Relaxed structures: P21/m Bi2In4S9(001) on Pm-3m LaAlO3(110)

1 cell of Bi2In4S9(001) on 2 of LaAlO3(110), with [010] along [001]; the film is strained by −3.8% and −4.0% in the plane and +3.5% along its normal. The learned potential PET-MAD placed the film on the substrate, for up to three pairs of terminations. DFT then relaxed up to 6 Å on each side of the interface, with the rest of the substrate held and the rest of the film rigid, and the same atoms of each slab alone.

The interface (14 Al, 8 Bi, 16 In, 14 La, 42 O and 36 S atoms), relaxed in r2SCAN+rVV10:
130
Lattice="3.7748 0 0 0 10.6769 0 0 0 64.8" pbc="T T F"
O 1.888 4.324 6.709
O 1.888 9.662 6.709
O 0.001 2.528 7.61
O 0.001 7.867 7.61
La 0.001 5.275 7.674
La 0.001 10.613 7.674
Al 1.889 2.824 7.783
Al 1.889 8.163 7.783
O 1.889 1.278 8.918
O 1.889 6.617 8.918
O 1.887 3.895 9.235
O 1.887 9.234 9.235
O 0 0.019 10.393
Al 1.888 0.003 10.393
La 3.773 2.647 10.419
Al 1.888 5.342 10.393
O 0 5.357 10.393
La 3.773 7.986 10.419
O 1.888 1.38 11.687
O 1.888 6.718 11.687
O 1.89 4.064 11.801
O 1.89 9.403 11.801
La 0 0 13.069
O 0 2.669 13.069
Al 1.887 2.669 13.069
La 0 5.338 13.069
O 0 8.008 13.069
Al 1.887 8.008 13.069
O 1.887 1.335 14.404
O 1.887 4.004 14.404
O 1.887 6.673 14.404
O 1.887 9.342 14.404
O 0 0 15.739
Al 1.887 0 15.739
La 0 2.669 15.739
O 0 5.338 15.739
Al 1.887 5.338 15.739
La 0 8.008 15.739
O 1.887 1.335 17.073
O 1.887 4.004 17.073
O 1.887 6.673 17.073
O 1.887 9.342 17.073
La 0 0 18.408
O 0 2.669 18.408
Al 1.887 2.669 18.408
La 0 5.338 18.408
O 0 8.008 18.408
Al 1.887 8.008 18.408
O 1.887 4.06 19.669
O 1.887 9.408 19.696
O 1.887 1.397 19.842
O 1.887 6.725 19.794
Al 1.888 5.314 21.049
La 0 8.023 21.048
O 0 0.049 21.115
Al 1.888 0.006 21.136
La 0 2.633 21.09
O 0 5.34 21.05
O 1.888 3.849 22.25
O 1.887 9.268 22.282
O 1.888 6.546 22.535
O 1.888 1.153 22.735
O 0 7.962 23.567
Al 1.888 8.074 23.586
O 0.001 2.59 23.74
La 0.001 5.254 23.67
Al 1.888 2.744 23.763
La 0.001 10.626 23.983
O 1.888 4.28 24.778
O 1.889 9.254 24.971
S 0.005 6.467 26.279
S 1.891 1.606 26.36
In 1.892 8.163 26.856
Bi 1.892 4.301 27.12
S 0.005 9.427 27.956
In 0.006 1.248 28.351
S 0.005 3.701 28.937
S 1.892 6.66 29.298
S 1.894 0.891 29.984
In 0.005 7.939 30.146
Bi 1.896 3.988 31.92
In 1.896 0.052 32.348
S 0.006 5.802 32.342
S 0.008 9.048 32.296
S 0.01 1.929 32.796
S 1.892 3.994 34.575
S 1.893 0.109 35.025
In 0.004 5.865 35.023
S 1.893 7.548 35.076
Bi 0.007 1.922 35.447
In 1.893 8.729 37.203
S 0.007 4.776 37.31
S 0.006 10.04 38.051
S 1.893 2.208 38.967
In 1.895 4.773 38.988
S 1.893 7.295 39.35
In 0.006 8.684 40.446
Bi 0.005 1.977 40.84
S 0.005 4.59 40.932
S 1.894 10.2 41.367
S 0.005 7.566 42.783
S 1.894 2.499 43.21
Bi 1.895 5.117 43.312
In 1.894 9.085 43.701
S 0.008 10.469 44.804
In 0.009 2.31 45.158
S 0.007 4.876 45.181
S 1.895 7.719 46.09
S 1.896 2.319 46.838
In 0.007 9.019 46.95
Bi 1.896 5.154 48.69
In 1.896 1.219 49.118
S 0.006 6.968 49.112
S 0.008 10.215 49.066
S 0.01 3.096 49.566
S 1.892 5.161 51.345
S 1.893 1.275 51.795
In 0.004 7.032 51.792
S 1.893 8.714 51.845
Bi 0.007 3.089 52.217
In 1.898 9.052 54.33
S 0.004 6.87 54.395
S 0.011 0.025 54.768
S 1.895 3.595 54.835
In 1.894 5.918 56.07
Bi 0.006 2.731 56.531
S 1.892 8.351 57.012
In 0.006 10.088 57.252
S 0.006 5.099 57.639
S 1.896 0.946 58.13

The strained slab of P21/m Bi2In4S9(001) alone (8 Bi, 16 In and 36 S atoms), relaxed in r2SCAN+rVV10:
60
Lattice="3.7748 0 0 0 10.6769 0 0 0 46.08" pbc="T T F"
S 0.009 6.126 6.973
S 1.901 1.957 7.472
In 1.897 7.648 7.845
S 0.01 9.375 8.13
Bi 1.9 4.329 8.576
In 0.013 1.135 9.043
S 0.011 3.473 10.267
S 1.896 7.002 10.333
S 1.901 0.197 10.715
In 0.008 8.651 10.789
Bi 1.899 3.962 12.89
In 1.9 0.026 13.318
S 0.009 5.776 13.312
S 0.011 9.023 13.266
S 0.014 1.903 13.766
S 1.895 3.968 15.545
S 1.897 0.083 15.995
In 0.008 5.84 15.993
S 1.897 7.522 16.045
Bi 0.011 1.897 16.416
In 1.897 8.703 18.172
S 0.011 4.75 18.28
S 0.01 10.014 19.02
S 1.896 2.182 19.937
In 1.899 4.748 19.958
S 1.897 7.27 20.319
In 0.009 8.658 21.416
Bi 0.009 1.952 21.81
S 0.009 4.565 21.902
S 1.897 10.175 22.337
S 0.009 7.541 23.753
S 1.898 2.473 24.18
Bi 1.898 5.091 24.282
In 1.898 9.059 24.671
S 0.011 10.443 25.774
In 0.012 2.285 26.128
S 0.011 4.851 26.15
S 1.898 7.693 27.06
S 1.899 2.293 27.808
In 0.011 8.994 27.919
Bi 1.899 5.129 29.66
S 0.011 10.19 30.036
In 1.9 1.193 30.087
S 0.009 6.943 30.082
S 0.014 3.07 30.535
S 1.895 5.135 32.314
S 1.897 1.25 32.764
In 0.008 7.006 32.762
S 1.897 8.689 32.815
Bi 0.011 3.063 33.186
In 1.901 9.026 35.3
S 0.007 6.845 35.365
S 0.014 0 35.738
S 1.899 3.57 35.804
In 1.898 5.892 37.04
Bi 0.009 2.705 37.5
S 1.896 8.326 37.982
In 0.009 10.062 38.222
S 0.01 5.074 38.609
S 1.899 0.92 39.1

The interface (14 Al, 8 Bi, 16 In, 14 La, 42 O and 36 S atoms), relaxed in r2SCAN+rVV10:
130
Lattice="3.7748 0 0 0 10.6769 0 0 0 67.2" pbc="T T F"
O 1.888 4.324 7.615
O 1.888 9.662 7.615
O 0.001 2.528 8.516
O 0.001 7.867 8.516
La 0.001 5.275 8.58
La 0.001 10.613 8.58
Al 1.889 2.824 8.689
Al 1.889 8.163 8.689
O 1.889 1.278 9.824
O 1.889 6.617 9.824
O 1.887 3.895 10.142
O 1.887 9.234 10.142
O 0 0.019 11.3
Al 1.888 0.003 11.299
La 3.773 2.647 11.325
Al 1.888 5.342 11.299
O 0 5.357 11.3
La 3.773 7.986 11.325
O 1.888 1.38 12.593
O 1.888 6.718 12.593
O 1.89 4.064 12.708
O 1.89 9.403 12.708
La 0 0 13.976
O 0 2.669 13.976
Al 1.887 2.669 13.976
La 0 5.338 13.976
O 0 8.008 13.976
Al 1.887 8.008 13.976
O 1.887 1.335 15.31
O 1.887 4.004 15.31
O 1.887 6.673 15.31
O 1.887 9.342 15.31
O 0 0 16.645
Al 1.887 0 16.645
La 0 2.669 16.645
O 0 5.338 16.645
Al 1.887 5.338 16.645
La 0 8.008 16.645
O 1.887 1.335 17.98
O 1.887 4.004 17.98
O 1.887 6.673 17.98
O 1.887 9.342 17.98
La 0 0 19.314
O 0 2.669 19.314
Al 1.887 2.669 19.314
La 0 5.338 19.314
O 0 8.008 19.314
Al 1.887 8.008 19.314
O 1.887 4.075 20.576
O 1.887 9.417 20.573
O 1.887 6.732 20.712
O 1.887 1.407 20.755
La 0 8.032 21.935
O 0 0.023 21.982
La 0 2.618 21.961
Al 1.887 5.336 21.975
O 0 5.372 21.996
Al 1.887 10.662 22.063
O 1.887 3.902 23.142
O 1.887 9.144 23.102
O 1.888 6.527 23.524
O 1.888 1.149 23.626
O 0 2.647 24.53
Al 1.887 2.776 24.525
Al 1.888 8.102 24.525
La 0 5.259 24.658
O 0 7.808 24.77
La 0 0.029 25.121
O 1.888 4.161 25.75
O 1.888 9.482 25.701
S 0.005 1.817 27.591
Bi 1.889 7.752 27.733
In 1.891 3.436 27.826
S 0.002 5.369 28.224
S 0.001 9.466 28.195
S 1.888 7.442 30.307
S 1.888 3.468 30.549
S 1.888 0.312 30.839
Bi 0.001 5.257 30.903
In 0.001 9.312 30.85
In 1.889 1.468 32.966
S 0.003 8.191 33.074
S 0.002 2.779 33.814
S 1.889 5.623 34.73
In 1.891 8.189 34.751
S 1.889 0.035 35.113
In 0.002 1.423 36.209
Bi 0.001 5.393 36.603
S 0.001 8.006 36.695
S 1.89 2.939 37.13
S 0.001 0.305 38.546
S 1.89 5.915 38.973
Bi 1.89 8.532 39.076
In 1.89 1.824 39.464
S 0.003 3.208 40.568
In 0.004 5.726 40.922
S 0.003 8.292 40.944
S 1.89 0.458 41.854
S 1.891 5.735 42.601
In 0.003 1.758 42.713
Bi 1.892 8.57 44.453
S 0.003 2.954 44.829
In 1.892 4.635 44.881
S 0.002 10.384 44.875
S 0.006 6.512 45.329
S 1.888 8.576 47.108
S 1.889 1.453 47.609
S 1.889 4.691 47.558
In 0 10.448 47.556
Bi 0.003 6.505 47.98
In 1.889 2.635 49.736
S 0.003 9.358 49.843
S 0.002 3.946 50.584
S 1.889 6.79 51.5
In 1.891 9.356 51.521
S 1.889 1.201 51.883
In 0.002 2.59 52.979
Bi 0.001 6.56 53.373
S 0.001 9.173 53.465
S 1.89 4.106 53.9
S 0.074 1.451 55.428
S 1.863 7.106 55.701
Bi 1.836 9.649 55.846
In 1.982 2.994 56.224
S 0.024 4.629 56.817
S 3.684 9.407 57.771
In 3.172 6.93 57.932
S 2.381 2.37 59.208
In 0.531 3.924 59.186
S 1.258 6.314 59.609

The strained slab of P21/m Bi2In4S9(001) alone (8 Bi, 16 In and 36 S atoms), relaxed in r2SCAN+rVV10:
60
Lattice="3.7748 0 0 0 10.6769 0 0 0 46.08" pbc="T T F"
S 0.615 1.857 6.898
Bi 1.909 7.45 7.379
S 3.733 9.29 7.667
In 2.486 2.973 7.857
S 3.696 5.267 8.011
S 1.852 7.382 9.931
S 1.901 3.434 10.35
In 0.002 9.294 10.312
S 1.897 0.283 10.375
Bi 3.772 5.279 10.646
In 1.893 1.487 12.5
S 0.007 8.211 12.608
S 0.006 2.798 13.348
S 1.893 5.643 14.264
In 1.895 8.208 14.286
S 1.893 0.054 14.647
In 0.006 1.442 15.743
Bi 0.005 5.412 16.137
S 0.005 8.025 16.23
S 1.894 2.959 16.665
S 0.005 0.325 18.081
S 1.894 5.934 18.507
Bi 1.894 8.552 18.61
In 1.894 1.843 18.998
S 0.007 3.227 20.102
In 0.009 5.745 20.456
S 0.007 8.311 20.478
S 1.894 0.477 21.388
S 1.895 5.754 22.135
In 0.007 1.777 22.247
Bi 1.896 8.589 23.987
S 0.007 2.973 24.363
In 1.896 4.654 24.415
S 0.006 10.404 24.41
S 0.01 6.531 24.863
S 1.892 8.596 26.642
S 1.893 1.473 27.143
S 1.893 4.71 27.092
In 0.004 10.467 27.09
Bi 0.007 6.524 27.514
In 1.893 2.654 29.27
S 0.007 9.377 29.378
S 0.006 3.965 30.118
S 1.893 6.809 31.034
In 1.895 9.375 31.055
S 1.893 1.22 31.417
In 0.006 2.609 32.513
Bi 0.005 6.579 32.907
S 0.005 9.192 32.999
S 1.894 4.125 33.434
S 0.078 1.47 34.963
S 1.867 7.125 35.235
Bi 1.84 9.668 35.38
In 1.986 3.013 35.758
S 0.028 4.648 36.351
S 3.688 9.426 37.306
In 3.176 6.949 37.466
S 2.385 2.389 38.742
In 0.535 3.943 38.72
S 1.262 6.333 39.143

The interface (14 Al, 8 Bi, 16 In, 14 La, 42 O and 36 S atoms), relaxed in r2SCAN+rVV10:
130
Lattice="3.7748 0 0 0 10.6769 0 0 0 71.68" pbc="T T F"
O 1.888 4.324 7.108
O 1.888 9.662 7.108
O 0.001 2.528 8.008
O 0.001 7.867 8.008
La 0.001 5.275 8.072
La 0.001 10.613 8.072
Al 1.889 2.824 8.181
Al 1.889 8.163 8.181
O 1.889 1.278 9.316
O 1.889 6.617 9.316
O 1.887 3.895 9.634
O 1.887 9.234 9.634
O 0 0.019 10.792
Al 1.888 0.003 10.791
La 3.773 2.647 10.818
Al 1.888 5.342 10.791
O 0 5.357 10.792
La 3.773 7.986 10.818
O 1.888 1.38 12.085
O 1.888 6.718 12.085
O 1.89 4.064 12.2
O 1.89 9.403 12.2
La 0 0 13.468
O 0 2.669 13.468
Al 1.887 2.669 13.468
La 0 5.338 13.468
O 0 8.008 13.468
Al 1.887 8.008 13.468
O 1.887 1.335 14.803
O 1.887 4.004 14.803
O 1.887 6.673 14.803
O 1.887 9.342 14.803
O 0 0 16.137
Al 1.887 0 16.137
La 0 2.669 16.137
O 0 5.338 16.137
Al 1.887 5.338 16.137
La 0 8.008 16.137
O 1.887 1.335 17.472
O 1.887 4.004 17.472
O 1.887 6.673 17.472
O 1.887 9.342 17.472
La 0 0 18.806
O 0 2.669 18.806
Al 1.887 2.669 18.806
La 0 5.338 18.806
O 0 8.008 18.806
Al 1.887 8.008 18.806
O 1.888 4.062 20.081
O 1.888 9.411 20.074
O 1.887 1.397 20.226
O 1.887 6.721 20.191
La 3.774 8.042 21.437
O 0 0.028 21.486
Al 1.887 0.008 21.537
La 3.774 2.607 21.495
Al 1.887 5.328 21.454
O 0 5.354 21.484
O 1.888 9.2 22.619
O 1.888 3.907 22.683
O 1.888 1.25 23.029
O 1.887 6.581 22.95
La 0 5.323 24.05
Al 1.887 8.127 24.044
Al 1.887 2.788 24.143
O 0 2.661 24.22
O 0 7.835 24.189
La 3.774 10.618 24.478
O 1.888 4.36 25.243
O 1.887 9.499 25.189
S 1.888 1.478 26.63
Bi 0 3.295 26.978
S 0.001 3.457 29.523
S 0.002 0.19 30.494
In 1.889 1.956 30.587
S 1.889 3.254 32.663
In 0.002 9.867 32.718
S 1.889 8.506 33.429
In 0.002 3.218 34.36
S 0.002 5.76 34.393
S 0.002 0.681 34.758
In 1.889 9.921 35.844
Bi 1.889 5.95 36.238
S 1.889 3.337 36.33
S 0.003 8.404 36.765
S 1.889 0.361 38.181
S 0.003 5.429 38.608
Bi 0.003 2.811 38.711
In 0.003 9.52 39.099
S 1.891 8.136 40.203
S 1.891 3.052 40.579
In 1.892 5.617 40.557
S 0.003 0.209 41.489
S 0.004 5.609 42.236
In 1.89 9.585 42.348
Bi 0.004 2.773 44.088
S 1.889 0.959 44.51
In 0.005 6.709 44.516
S 1.891 8.389 44.464
S 1.894 4.832 44.964
S 0.001 2.767 46.743
In 1.888 0.896 47.191
S 0.002 6.652 47.193
S 0.002 9.89 47.244
Bi 1.891 4.839 47.615
In 0.002 8.709 49.371
S 1.891 1.985 49.478
S 1.89 7.398 50.219
S 0.002 4.553 51.135
In 0.004 1.988 51.156
S 0.002 10.142 51.517
In 1.889 8.754 52.614
Bi 1.889 4.784 53.008
S 1.889 2.171 53.1
S 0.003 7.237 53.535
S 1.889 9.871 54.951
S 0.003 4.262 55.378
Bi 0.003 1.644 55.48
In 0.003 8.353 55.869
S 1.891 6.969 56.972
S 1.889 1.878 57.318
In 1.894 4.421 57.369
S 0.002 9.82 58.258
In 1.889 8.476 58.997
S 0.006 4.399 59.067
In 3.77 5.671 61.184
S 1.882 7.431 61.18
S 1.888 4.11 62.241
S 3.772 6.648 64.277
Bi 1.883 4.954 64.609

The strained slab of P21/m Bi2In4S9(001) alone (8 Bi, 16 In and 36 S atoms), relaxed in r2SCAN+rVV10:
60
Lattice="3.7748 0 0 0 10.6769 0 0 0 51.2" pbc="T T F"
Bi 0 2.681 6.847
S 1.888 0.976 7.101
S 0 3.519 9.207
S 0.001 0.22 10.274
In 1.888 1.976 10.303
S 1.89 3.281 12.382
In 0.003 9.904 12.494
S 1.89 8.534 13.193
In 0.003 3.246 14.093
S 0.003 5.783 14.137
S 0.003 0.717 14.523
In 1.891 9.941 15.591
Bi 1.89 5.97 15.985
S 1.89 3.357 16.078
S 0.004 8.424 16.513
S 1.89 0.381 17.929
S 0.004 5.449 18.355
Bi 0.005 2.831 18.458
In 0.004 9.54 18.846
S 1.893 8.156 19.95
S 1.892 3.072 20.326
In 1.893 5.637 20.304
S 0.005 0.229 21.236
S 0.006 5.629 21.983
In 1.892 9.605 22.095
Bi 0.006 2.793 23.835
S 1.893 8.409 24.212
S 1.891 0.979 24.257
In 0.006 6.729 24.263
S 1.895 4.852 24.711
S 0.002 2.787 26.49
In 1.889 0.916 26.938
S 0.003 6.672 26.94
S 0.003 9.91 26.991
Bi 1.892 4.859 27.362
In 0.003 8.729 29.118
S 1.892 2.005 29.226
S 1.891 7.418 29.966
In 0.005 2.008 30.903
S 0.003 4.573 30.882
S 0.003 10.162 31.265
In 1.891 8.774 32.361
S 1.89 2.191 32.847
Bi 1.89 4.804 32.755
S 0.004 7.258 33.282
S 1.89 9.892 34.698
S 0.004 4.282 35.125
Bi 0.005 1.664 35.228
In 0.004 8.373 35.616
S 1.893 6.989 36.72
S 1.89 1.898 37.065
In 1.895 4.441 37.116
S 0.004 9.84 38.005
In 1.891 8.496 38.745
S 0.007 4.418 38.815
In 3.771 5.691 40.931
S 1.883 7.45 40.927
S 1.889 4.13 41.988
S 3.773 6.668 44.024
Bi 1.884 4.974 44.356
